Relaxed structures: amorphous SiO2/HfO2 with an oxide layer of 75% V and 25% Ga

Each slab has the added oxide between SiO2 below and HfO2 above. Learned potentials melted, quenched and relaxed it. DFT then relaxed only its middle, for up to 12 steps.

A slab (Ga2Hf24O114Si24V6), relaxed in r2SCAN:
170
Lattice="10.5 0 0 0 10.5 0 0 0 30" pbc="T T F"
O 8.882 0.385 5.168
O 0.942 1.291 5.261
O 3.593 0.827 5.395
O 0.524 9.231 5.39
O 6.196 0.616 5.48
O 0.556 6.672 5.622
Si 10.387 0.167 5.748
O 2.601 3.229 5.903
Si 7.65 1.052 6.013
Si 2.325 1.642 6.004
O 7.774 2.646 5.961
O 9.667 4.363 6.119
O 2.803 8.039 6.127
Si 1.197 8.036 6.243
O 5.389 7.23 6.31
Si 4.857 0.524 6.378
O 7.023 5.058 6.383
Si 8.195 3.984 6.74
O 4.294 5.002 6.715
Si 0.125 5.529 6.688
Si 5.708 5.776 6.971
Si 4.173 8.086 6.987
Si 2.924 4.26 7.118
O 4.696 9.592 7.08
O 1.544 5.079 7.348
O 10.269 0.291 7.358
O 7.701 0.554 7.565
O 2.305 1.253 7.607
O 4.858 1.587 7.636
O 9.619 6.216 7.782
O 0.794 8.129 7.84
O 8.339 3.732 8.336
O 8.791 8.791 8.262
Si 8.999 10.402 8.268
Si 3.509 1.893 8.514
O 3.242 3.494 8.523
O 3.883 7.493 8.481
Si 9.894 7.629 8.519
O 5.988 5.991 8.559
Si 5.185 7.081 9.441
O 9.422 0.352 9.755
Si 7.853 3.753 9.892
O 6.296 8.175 9.926
O 3.244 1.281 9.971
O 9.877 7.359 10.105
O 6.28 4.048 10.313
O 5.299 10.436 10.386
O 8.647 4.984 10.541
O 8.051 2.301 10.56
O 4.711 6.362 10.811
Si 3.969 0.443 11.132
Si 8.635 0.872 11.059
Si 9.671 6.1 11.093
Si 6.259 9.34 11.067
O 0.621 5.384 11.173
O 7.618 10.143 11.422
V 5.574 5.026 11.59
O 1.845 3.042 11.845
O 3.207 9.646 11.814
O 4.318 4.228 12.297
Si 1.02 4.32 12.312
O 9.53 1.203 12.381
O 4.378 1.37 12.371
O 5.543 8.732 12.407
O 9.121 6.618 12.526
Ga 3.338 2.729 12.784
O 6.689 5.443 12.769
O 10.132 3.798 12.962
Si 4.026 8.855 12.996
O 7.777 2.868 13.281
Si 9.396 2.443 13.435
O 1.883 5.167 13.395
O 3.31 7.435 13.362
V 8.18 6.421 14.046
Si 2.727 6.21 14.236
O 7.407 7.76 14.311
O 5.257 3.222 14.39
O 4.094 9.689 14.39
O 2.77 2.659 14.603
V 6.861 3.482 14.592
O 9.671 2.207 14.973
O 4.016 5.446 15.004
O 9.403 6.414 15.249
O 7.186 5.053 15.292
V 3.714 3.577 15.628
O 1.885 6.591 15.575
O 1.897 10.047 15.767
O 7.251 2.479 15.944
Si 3.473 9.645 15.875
O 6.667 9.825 16.321
O 3.697 8.229 16.607
O 2.729 4.307 16.742
O 4.725 2.695 16.806
O 10.373 4.343 16.791
Hf 0.203 6.255 16.843
O 5.881 6.897 16.76
Hf 9.308 2.67 16.939
O 10.498 8.454 16.875
O 4.194 0.13 16.955
O 10.34 0.842 17.04
Hf 3.632 6.304 16.992
Hf 6.151 1.123 17.138
V 0.736 9.93 17.088
Ga 6.641 5.272 17.195
V 6.567 8.441 17.327
O 7.939 4.319 17.947
O 8.053 8.048 17.949
O 4.958 4.963 18.012
O 7.901 1.309 18.064
O 1.999 6.423 18.161
O 1.946 9.916 18.402
O 2.363 2.585 18.547
O 5.649 8.918 18.653
O 5.199 1.354 18.923
Hf 4.157 3.195 18.87
O 9.97 6.343 18.858
O 9.908 2.768 19.03
Hf 3.985 10.065 19.029
O 9.925 9.796 19.262
Hf 8.801 4.566 19.836
Hf 8.809 1.015 19.887
Hf 8.907 8.057 19.871
Hf 1.266 2.798 20.147
O 3.051 4.563 20.085
Hf 1.422 6.26 20.066
O 3.104 8.414 20.06
O 7.652 6.305 20.231
O 2.959 0.832 20.252
O 7.626 2.878 20.349
Hf 1.235 9.8 20.346
O 7.623 9.808 20.323
O 0.355 4.609 20.532
O 0.333 1.105 20.727
O 0.418 7.936 20.652
O 4.896 2.903 21.188
O 4.943 9.892 21.283
O 4.949 6.372 21.398
O 8.351 1.09 21.929
O 8.394 4.625 21.905
O 2.476 6.376 21.928
Hf 3.985 8.11 21.95
O 8.396 8.061 21.898
Hf 3.982 1.133 22.004
O 2.459 2.822 21.965
Hf 3.979 4.663 21.963
O 2.47 9.802 22.068
Hf 6.887 2.857 22.247
Hf 6.886 6.36 22.246
Hf 6.887 9.858 22.25
O 5.997 1.108 22.872
O 10.472 2.848 22.903
O 5.998 4.608 22.864
O 10.471 6.353 22.905
O 5.996 8.108 22.873
O 10.47 9.852 22.914
Hf 9.408 1.106 23.619
Hf 9.41 4.606 23.606
Hf 9.409 8.106 23.615
O 3.049 1.104 23.792
Hf 1.722 2.853 23.839
O 3.051 4.608 23.791
Hf 1.723 6.354 23.841
O 3.053 8.106 23.803
Hf 1.724 9.852 23.845
O 8.194 2.856 23.966
O 8.192 6.35 23.962
O 8.192 9.852 23.972
O 0.683 1.106 24.688
O 0.683 4.601 24.679
O 0.682 8.1 24.686

A slab (Ga2Hf24O114Si24V6), relaxed in r2SCAN:
170
Lattice="10.5 0 0 0 10.5 0 0 0 30" pbc="T T F"
O 8.595 2.858 5.407
O 0.786 3.398 5.583
O 10.207 0.818 5.671
O 5.875 2.416 5.728
O 2.65 5.409 5.745
O 3.262 2.797 5.882
O 1.741 9.798 5.947
Si 10.053 2.413 6.009
O 3.583 8.041 5.955
O 4.184 0.282 6.167
Si 7.246 3.088 6.308
Si 2.167 3.931 6.286
Si 4.482 1.883 6.412
O 9.866 8.601 6.365
O 5.073 6.066 6.519
Si 3.209 9.513 6.543
Si 0.245 10.005 6.481
O 7.181 4.684 6.591
Si 3.532 6.531 6.559
O 7.477 7.368 6.557
Si 6.567 6.095 7.094
Si 8.673 8.107 7.389
O 10.048 2.59 7.619
O 7.49 2.323 7.717
O 2.063 4.099 7.921
O 4.572 2.184 8.001
O 2.935 6.519 8.08
O 3.147 9.309 8.145
O 0.291 10.341 8.071
O 8.343 9.506 8.184
Si 8.811 2.454 8.639
O 6.499 6.269 8.715
O 8.938 7.068 8.658
Si 2.335 5.307 8.991
Si 9.527 10.202 9.081
O 8.695 3.796 9.479
O 9.045 1.152 9.581
Si 4.23 1.957 9.6
O 0.854 5.364 9.623
O 3.211 0.737 9.731
Si 3.216 9.646 9.718
O 3.401 5.358 10.19
Si 9.17 7.638 10.206
O 5.671 1.707 10.309
Si 6.619 6.417 10.326
O 9.756 9.153 10.282
O 4.573 9.16 10.492
O 3.392 2.98 10.565
O 1.985 9.106 10.643
O 7.642 7.62 10.733
Si 8.302 3.969 11.031
O 7.153 5.081 11.059
O 5.257 6.759 11.096
Si 0.353 5.318 11.161
O 10.085 6.751 11.192
Si 3.149 4.343 11.422
O 7.757 2.613 11.646
Si 6.464 1.673 11.718
O 9.713 4.32 11.725
Si 4.771 8.136 11.752
O 1.665 4.79 11.983
O 7.053 0.21 12.057
Si 2.036 8.938 12.281
O 3.353 7.998 12.527
O 4.098 4.346 12.706
O 5.528 2.151 12.925
O 5.872 8.561 12.86
O 0.756 8.271 12.968
O 2.267 10.396 12.986
Si 6.981 9.649 13.26
Si 4.592 3.183 13.737
O 8.394 9.116 13.757
O 0.395 2.19 13.93
O 8.509 3.413 14.12
Ga 10.086 8.76 14.225
O 3.334 2.291 14.25
Hf 1.863 1.017 14.501
O 6.288 10.46 14.559
O 5.361 3.905 14.938
V 9.731 2.947 14.966
O 0.606 9.961 15.36
O 7.579 5.462 15.536
O 10.001 7.519 15.708
O 9.179 1.607 16.032
O 4.45 6.486 16.14
O 10.227 4.243 16.156
V 5.784 10.343 16.184
O 2.746 8.859 16.356
O 4.212 0.73 16.483
O 1.797 2.321 16.489
Hf 5.884 4.96 16.513
O 5.526 8.81 16.523
Hf 8.984 5.991 16.718
Hf 0.707 8.613 16.989
O 7.235 0.269 17.073
V 3.48 7.502 17.056
O 4.142 3.449 17.188
O 1.894 6.694 17.237
V 3.324 2.067 17.262
O 6.924 3.308 17.447
V 8.868 0.821 17.525
Ga 0.672 3.519 17.758
O 7.244 6.217 17.784
O 9.75 9.937 17.768
O 10.472 1.869 18.326
O 9.809 7.423 18.295
O 9.875 4.846 18.541
O 4.986 5.324 18.602
O 4.178 7.983 18.64
O 5.383 1.549 18.912
O 2.612 1.776 18.893
V 6.809 2.497 18.897
O 1.955 4.487 18.905
O 1.481 8.469 19.004
O 8.176 1.419 19.075
Hf 0.979 6.335 19.137
Hf 6.179 7.039 19.262
O 7.286 8.727 19.403
Hf 0.486 1.173 20.149
O 7.184 3.633 20.129
Hf 3.756 4.94 20.111
Hf 8.961 8.222 20.145
Hf 3.918 1.2 20.348
Hf 8.869 4.714 20.361
O 7.764 6.419 20.383
O 2.458 6.558 20.449
Hf 3.058 8.571 20.35
O 2.179 0.002 20.529
O 4.676 9.888 20.733
O 9.982 10.035 20.672
O 10.254 3.02 20.786
O 4.418 3.129 20.784
O 4.946 6.531 20.82
O 10.209 6.45 20.763
O 3.591 1.286 22.425
O 8.841 1.292 22.419
O 3.587 4.789 22.423
O 8.835 4.791 22.42
O 3.589 8.289 22.426
O 8.838 8.283 22.423
O 0.866 1.284 22.621
O 6.118 1.286 22.612
O 0.864 4.786 22.625
O 6.114 4.786 22.613
O 0.866 8.28 22.624
O 6.116 8.286 22.614
Hf 5 3.035 22.904
Hf 10.252 3.035 22.907
Hf 5 6.536 22.903
Hf 10.25 6.533 22.913
Hf 5 10.036 22.907
Hf 10.253 10.033 22.906
Hf 2.337 1.283 24.01
Hf 7.587 1.286 24.002
Hf 2.338 4.783 24.011
Hf 7.584 4.785 24.004
Hf 2.338 8.282 24.013
Hf 7.585 8.284 24.005
O 1.189 3.034 24.437
O 3.631 3.035 24.377
O 6.437 3.035 24.43
O 8.879 3.038 24.375
O 1.191 6.533 24.443
O 3.634 6.536 24.379
O 6.438 6.536 24.428
O 8.879 6.534 24.384
O 1.189 10.032 24.436
O 3.631 10.038 24.382
O 6.439 10.036 24.431
O 8.879 10.038 24.373

A slab (Ga2Hf24O114Si24V6), relaxed in r2SCAN:
170
Lattice="10.5 0 0 0 10.5 0 0 0 30" pbc="T T F"
O 8.186 3.61 5.44
O 2.804 2.815 5.459
O 5.684 2.677 5.606
O 4.209 0.537 5.67
O 9.304 6.249 5.697
O 7.726 0.898 5.824
O 0.268 4.088 5.78
O 0.856 7.983 5.881
Si 4.201 2.12 6.032
Si 7.235 2.443 6.115
Si 9.264 4.665 6.113
O 8.827 8.846 6.123
O 6.186 9.282 6.102
O 3.549 8.567 6.19
Si 1.425 3.113 6.351
Si 9.853 7.605 6.433
Si 4.667 9.713 6.491
Si 7.643 9.903 6.516
O 0.707 1.694 6.744
Si 2.077 8.446 6.865
O 1.689 9.894 7.47
O 4.124 2.274 7.638
O 7.365 2.613 7.737
O 1.978 3.761 7.736
O 8.797 4.752 7.668
Si 0.971 0.713 8.027
O 2.145 7.383 8.098
O 10.065 7.369 8.059
O 4.688 10.034 8.079
O 7.71 10.076 8.126
Si 2.926 2.761 8.605
Si 7.881 3.848 8.655
O 10.11 0.345 8.79
Si 8.452 0.999 8.986
O 1.993 1.491 9.035
Si 0.854 7.152 9.062
O 8.85 2.632 9.418
O 6.672 4.515 9.416
Si 5.635 10.483 9.464
O 6.982 0.957 9.791
O 3.555 3.583 9.804
O 0.812 5.738 9.873
O 0.81 8.318 10.186
O 6.027 9.096 10.172
O 4.61 0.754 10.5
O 5.761 6.631 10.528
Si 6.307 5.168 10.867
Si 5.708 8.027 11.298
Si 3.612 3.832 11.386
Si 0.886 5.347 11.469
O 5.087 4.454 11.658
O 7.687 5.253 11.653
O 2.308 4.663 11.813
Si 0.616 8.226 11.784
O 4.229 8.21 11.93
O 10.101 4.503 11.964
Si 4.561 1.202 12.066
O 9.531 8.484 12.095
O 3.564 2.46 12.207
O 0.914 6.729 12.307
O 6.88 8.069 12.46
O 1.717 9.172 12.476
O 5.979 1.531 12.772
Si 8.714 4.681 12.856
Si 3.277 9.092 12.921
O 3.882 0.072 12.97
Si 8.374 7.833 13.018
O 7.782 3.327 13.13
O 8.673 6.291 13.566
Si 7.034 2.107 13.852
O 0.477 0.914 14.436
O 7.937 0.888 14.431
O 9.526 4.181 14.4
O 3.39 8.524 14.409
O 8.573 8.527 14.497
O 6.249 2.716 15.232
O 0.227 6.195 15.6
O 5.155 6.697 15.614
Ga 9.089 7.071 15.629
Ga 4.703 8.535 15.578
V 10.482 4.506 15.707
O 1.204 3.197 15.806
V 0.766 1.466 15.874
O 6.267 9.336 15.857
Hf 8.058 10.037 15.884
O 1.147 8.679 15.97
O 7.621 5.971 16.248
O 2.134 0.555 16.581
V 6.056 6.058 16.828
O 9.886 0.934 16.889
V 6.017 2.149 16.888
O 4.642 1.24 17.034
O 9.046 8.354 16.994
O 7.273 1.082 17.08
O 9.554 4.365 17.096
O 3.634 8.474 17.147
V 2.012 9.376 17.074
O 5.124 4.626 17.458
O 5.973 7.037 18.272
O 0.835 9.355 18.456
O 5.931 2.63 18.677
O 0.518 2.933 18.816
O 0.5 6.356 18.769
O 3.386 3.11 18.939
O 8.467 6.337 18.938
O 5.694 9.941 18.909
Hf 9.654 1.3 18.952
O 8.481 2.932 18.962
O 3.459 6.161 18.957
Hf 9.663 8.052 18.952
O 8.663 9.948 19.034
O 3.192 10.017 19.023
V 4.295 4.634 19.085
Hf 9.736 4.654 19.128
Hf 4.461 8.32 19.116
Hf 4.497 1.131 19.23
O 5.71 4.782 20.131
O 0.602 0.986 20.356
Hf 1.797 2.918 20.367
Hf 7.084 2.863 20.385
Hf 1.756 6.367 20.361
Hf 7.081 6.483 20.363
Hf 1.713 9.805 20.395
Hf 7.111 9.916 20.377
O 0.579 8.124 20.62
O 5.865 8.1 20.609
O 5.865 1.175 20.722
O 0.603 4.651 20.68
O 3.139 8.095 20.737
O 8.378 1.217 20.81
O 3.125 1.266 20.825
O 3.12 4.624 20.835
O 8.264 4.652 20.836
O 8.378 8.121 20.777
O 1.966 2.898 22.487
O 7.217 2.906 22.49
O 1.972 6.404 22.486
O 7.22 6.402 22.492
O 1.97 9.909 22.491
O 7.221 9.903 22.491
O 4.495 2.901 22.684
O 9.745 2.904 22.687
O 4.497 6.404 22.688
O 9.747 6.402 22.68
O 4.499 9.903 22.682
O 9.747 9.902 22.689
Hf 3.38 1.151 22.975
Hf 8.633 1.152 22.975
Hf 3.384 4.652 22.97
Hf 8.631 4.653 22.975
Hf 3.385 8.154 22.972
Hf 8.633 8.152 22.975
Hf 0.718 2.901 24.074
Hf 5.966 2.901 24.075
Hf 0.719 6.401 24.07
Hf 5.97 6.402 24.078
Hf 0.719 9.902 24.076
Hf 5.968 9.902 24.074
O 7.26 1.155 24.446
O 2.013 4.652 24.44
O 7.263 4.654 24.45
O 2.013 8.154 24.442
O 7.263 8.152 24.448
O 2.012 1.154 24.45
O 4.819 1.152 24.501
O 10.07 1.153 24.502
O 4.821 4.652 24.499
O 10.072 4.655 24.5
O 10.072 8.15 24.501
O 4.822 8.156 24.502

A slab (Ga2Hf24O114Si24V6), relaxed in r2SCAN:
170
Lattice="10.5 0 0 0 10.5 0 0 0 30" pbc="T T F"
O 7.322 1.73 5.405
O 6.641 9.567 5.484
O 9.236 10.458 5.513
O 0.609 8.67 5.629
O 7.77 4.581 5.722
O 7.495 7.1 5.67
O 1.306 0.767 5.873
O 10.034 6.24 5.936
Si 7.697 0.242 5.957
O 2.22 6.694 6.13
O 4.83 7.526 6.072
Si 6.352 8.117 6.216
Si 0.179 10.134 6.168
O 3.028 2.708 6.343
Si 7.357 3.101 6.311
Si 8.454 5.959 6.313
O 4.219 4.967 6.433
Si 0.727 7.261 6.43
Si 3.73 6.478 6.697
O 5.844 3.1 6.928
Si 1.938 1.7 7.045
Si 4.263 3.494 7.099
O 8.655 2.882 7.24
O 7.672 0.173 7.591
O 0.671 2.4 7.846
O 6.643 8.289 7.799
O 0.143 10.117 7.798
O 8.443 6.073 7.946
O 0.541 7.594 8.031
O 2.887 0.908 8.132
O 3.634 6.554 8.294
Si 9.725 2.888 8.427
Si 7.491 9.409 8.6
O 3.903 3.24 8.692
Si 0.024 8.908 8.879
O 10.012 4.357 9.062
O 8.922 8.769 9.065
Si 3.662 1.742 9.273
Si 8.595 5.186 9.274
O 5.067 1.027 9.5
O 7.461 3.989 9.53
O 9.138 2.061 9.742
Si 3.765 6.695 9.857
O 6.873 9.809 10.013
O 3.892 8.273 10.224
O 0.847 9.284 10.213
O 5.086 5.975 10.502
O 2.859 1.79 10.643
Si 7.974 2.835 10.619
O 2.523 5.915 10.599
O 8.517 6.081 10.613
Si 5.996 0.464 10.681
O 6.9 1.738 11.162
Si 4.136 8.858 11.737
Si 1.141 9.605 11.8
O 5.094 10.178 11.788
O 1.649 3.648 11.941
O 8.471 3.779 11.867
Si 2.065 2.018 12.022
Si 2.273 5.151 12.002
O 1.015 0.747 12.086
Si 8.249 5.394 12.089
Si 5.212 6.08 12.118
O 2.667 9.263 12.246
O 3.924 4.994 12.643
O 6.679 5.623 12.568
O 4.78 7.582 12.551
O 0.189 8.514 12.556
O 1.405 6.116 12.929
O 9.293 6.171 13.035
O 3.105 2.055 13.265
Si 0.131 7.066 13.348
V 4.031 3.436 13.934
O 5.576 2.944 14.262
O 8.376 3.517 14.864
O 0.158 7.401 14.912
O 8.656 9.47 15.016
O 3.381 4.002 15.253
O 0.757 10.126 15.27
O 4.223 7.224 15.45
V 10.185 9.007 15.622
O 6.759 0.776 15.918
Hf 6.931 2.708 15.903
O 0.779 3.602 16.104
Ga 9.473 4.014 16.198
O 6.242 4.742 16.321
O 6.399 8.25 16.722
Hf 7.593 9.767 16.758
V 4.771 7.567 16.901
O 9.343 5.486 17.209
O 8.58 2.635 17.299
O 9.601 9.121 17.305
O 3.829 8.821 17.532
V 1.647 3.545 17.573
O 3.076 2.649 17.663
O 5.68 2.754 17.799
O 4.392 5.898 17.823
V 5.656 4.507 17.855
O 1.539 4.909 18.648
O 8.044 0.154 18.715
O 0.681 2.634 18.654
O 6.974 4.853 18.924
O 5.43 0.276 19.018
Hf 9.258 1.969 19.042
O 8.126 7.584 19.033
Hf 9.313 5.936 19.054
O 0.2 7.456 19.168
O 0.05 0.368 19.261
Hf 4.204 1.96 19.34
O 5.429 7.448 19.278
O 4.418 4.23 19.439
Hf 9.501 9.139 19.423
Ga 4.293 9.188 19.36
O 3.075 0.127 19.736
O 9.316 3.979 19.792
V 4.21 5.959 19.84
O 3.18 7.713 19.889
O 2.591 2.454 20.548
Hf 1.161 3.916 20.523
Hf 6.734 0.381 20.561
O 7.913 2.08 20.566
Hf 1.433 0.656 20.685
Hf 1.464 7.294 20.707
Hf 6.871 7.549 20.663
Hf 7.385 4.08 20.79
O 2.775 5.551 20.822
O 8.067 9.285 20.922
O 5.411 2.103 21.01
O 8.1 5.899 21.006
O 0.237 5.697 21.113
O 5.477 5.799 21.122
O 0.504 9.181 21.085
O 5.433 9.233 21.12
O 0.122 2.21 21.167
O 1.365 0.467 22.78
O 6.614 0.467 22.77
O 1.364 3.965 22.777
O 6.612 3.97 22.77
O 1.365 7.47 22.776
O 6.613 7.466 22.768
O 4.086 0.47 22.962
O 9.339 0.467 22.97
O 4.083 3.967 22.962
O 9.338 3.969 22.969
O 4.087 7.468 22.969
O 9.336 7.471 22.964
Hf 5.203 2.22 23.249
Hf 5.203 9.22 23.249
Hf 10.454 2.219 23.261
Hf 5.2 5.717 23.251
Hf 10.45 5.721 23.255
Hf 10.455 9.218 23.26
Hf 2.621 0.467 24.361
Hf 7.867 0.466 24.356
Hf 2.616 3.966 24.359
Hf 7.864 3.967 24.356
Hf 2.616 7.467 24.36
Hf 7.864 7.467 24.355
O 1.322 2.219 24.737
O 6.571 2.22 24.723
O 1.319 5.722 24.728
O 6.566 5.718 24.727
O 1.325 9.217 24.735
O 6.571 9.219 24.724
O 3.766 2.218 24.778
O 9.011 2.218 24.782
O 3.761 5.714 24.78
O 9.009 5.72 24.779
O 3.767 9.221 24.779
O 9.013 9.216 24.783

A slab (Ga2Hf24O114Si24V6), relaxed in r2SCAN:
170
Lattice="10.5 0 0 0 10.5 0 0 0 30" pbc="T T F"
O 2.17 0.05 5.408
O 4.675 0.869 5.433
O 9.89 1.242 5.367
O 7.197 1.579 5.61
O 4.207 8.718 5.769
O 5.341 3.475 5.888
Si 3.661 10.243 6.037
Si 0.76 0.581 6.06
O 4.379 6.017 6.147
Si 5.706 1.906 6.153
O 2.787 3.875 6.249
Si 8.631 1.666 6.36
Si 4.265 4.461 6.602
Si 4.683 7.5 6.76
O 0.191 9.733 6.767
O 8.65 3.185 6.949
O 0.354 4.46 6.918
O 1.183 1.843 6.985
O 6.298 7.531 7.021
Si 1.56 3.396 7.197
O 8.454 5.859 7.324
O 8.646 0.603 7.603
Si 9.352 4.511 7.553
O 3.704 10.429 7.663
O 5.608 1.663 7.77
Si 7.62 7.162 7.908
O 8.622 8.437 7.905
Si 9.533 9.768 7.909
O 3.813 7.754 8.116
O 4.452 4.374 8.226
Si 4.726 0.668 8.693
O 2.054 3.38 8.742
O 9.582 4.357 9.149
Si 3.259 4.313 9.355
O 2.595 5.782 9.392
O 7.026 6.831 9.379
O 10.047 9.978 9.411
Si 3.217 7.267 9.488
O 5.375 9.944 9.587
O 1.926 8.171 9.837
O 4.175 1.408 10.053
O 10.457 6.483 10.393
O 4.484 7.283 10.499
Si 9.989 4.96 10.588
Si 6.072 6.977 10.681
O 3.868 4.078 10.844
Si 4.633 0.075 10.963
Si 0.947 7.595 11.014
Si 9.809 10.063 10.991
O 6.077 5.51 11.399
O 0.625 4.18 11.504
O 3.304 9.938 11.547
O 10.356 0.978 11.558
O 8.681 4.966 11.574
O 6.681 8.119 11.613
O 0.048 8.787 11.62
O 8.308 10.129 11.611
Si 4.964 4.473 11.969
O 5.789 0.117 12.085
O 1.945 7.135 12.186
Si 6.978 9.528 12.358
O 5.669 3.121 12.512
Ga 2.833 8.674 12.704
V 9.541 1.284 13.129
Si 0.675 4.026 13.128
O 7.853 1.867 13.325
O 4.408 5.221 13.325
V 8.442 5.38 13.272
O 4.463 7.963 13.378
O 0.047 2.63 13.634
O 8.121 6.881 13.607
Si 6.67 2.856 13.765
O 10.152 5.196 13.794
O 7.152 9.351 13.927
O 9.829 0.092 14.101
O 7.341 4.322 14.132
O 1.908 4.378 14.087
O 2.033 9.192 14.214
V 4.469 6.637 14.354
O 5.892 2.356 15.084
O 2.948 6.85 15.316
O 5.835 6.86 15.285
Si 1.899 8.238 15.477
Hf 1.04 5.449 15.58
O 0.553 7.355 15.662
Hf 6.759 8.72 15.782
O 5.122 9.643 16.122
Si 5.183 2.618 16.515
O 4.681 4.244 16.474
O 10.147 4.444 16.471
O 8.262 10.063 16.543
O 3.863 1.692 16.692
O 10.245 1.32 16.799
O 2.338 9.07 16.763
Hf 3.744 10.318 17.3
O 2.066 5.084 17.448
Ga 10.124 3.005 17.499
O 6.975 8.023 17.639
V 9.107 0.387 17.717
O 6.177 2.402 17.764
V 3.768 4.868 17.819
O 4.263 6.31 18.536
O 8.817 2.176 18.621
O 1.384 7.428 18.804
O 10.094 9.953 18.778
O 3.994 3.585 18.893
O 4.928 9.991 18.941
O 7.629 0.089 19.139
O 0.465 3.535 19.074
O 2.366 10.221 19.145
O 9.479 6.269 19.16
Hf 0.815 5.498 19.374
Hf 6.626 8.736 19.369
Hf 6.878 2.217 19.657
V 1.538 8.783 19.758
O 6.465 6.667 19.988
O 7.81 4.051 20.277
O 2.546 5.261 20.519
Hf 9.597 3.011 20.638
Hf 8.315 6.239 20.646
Hf 4.457 6.647 20.609
O 2.899 8.338 20.719
O 8.217 8.431 20.662
Hf 9.182 10.281 20.667
Hf 3.887 10.448 20.658
O 5.386 1.518 20.921
O 2.833 1.618 20.876
Hf 3.479 3.449 20.852
O 0.33 8.812 21.03
O 0.104 1.331 21.131
O 8.134 1.531 21.082
O 5.303 8.571 21.108
O 5.075 4.825 21.189
O 10.365 4.931 21.155
O 4.151 3.199 22.766
O 9.402 3.193 22.762
O 4.144 6.708 22.77
O 9.396 6.703 22.762
O 4.142 10.206 22.767
O 9.392 10.204 22.76
O 1.429 3.2 22.954
O 6.679 3.201 22.954
O 1.422 6.703 22.961
O 6.671 6.704 22.963
O 1.42 10.204 22.961
O 6.67 10.202 22.962
Hf 0.308 1.452 23.246
Hf 5.557 1.453 23.249
Hf 0.313 4.948 23.245
Hf 0.307 8.454 23.247
Hf 5.562 4.95 23.25
Hf 5.555 8.454 23.255
Hf 2.895 3.201 24.348
Hf 8.146 3.198 24.345
Hf 8.146 6.701 24.347
Hf 8.143 10.201 24.347
Hf 2.893 6.703 24.352
Hf 2.891 10.204 24.351
O 9.436 1.448 24.72
O 4.186 1.453 24.723
O 9.44 4.947 24.713
O 4.189 4.952 24.719
O 4.184 8.458 24.727
O 9.436 8.453 24.717
O 1.743 1.456 24.776
O 6.996 1.454 24.775
O 7.001 4.949 24.775
O 1.749 4.95 24.774
O 1.744 8.453 24.774
O 6.996 8.452 24.777
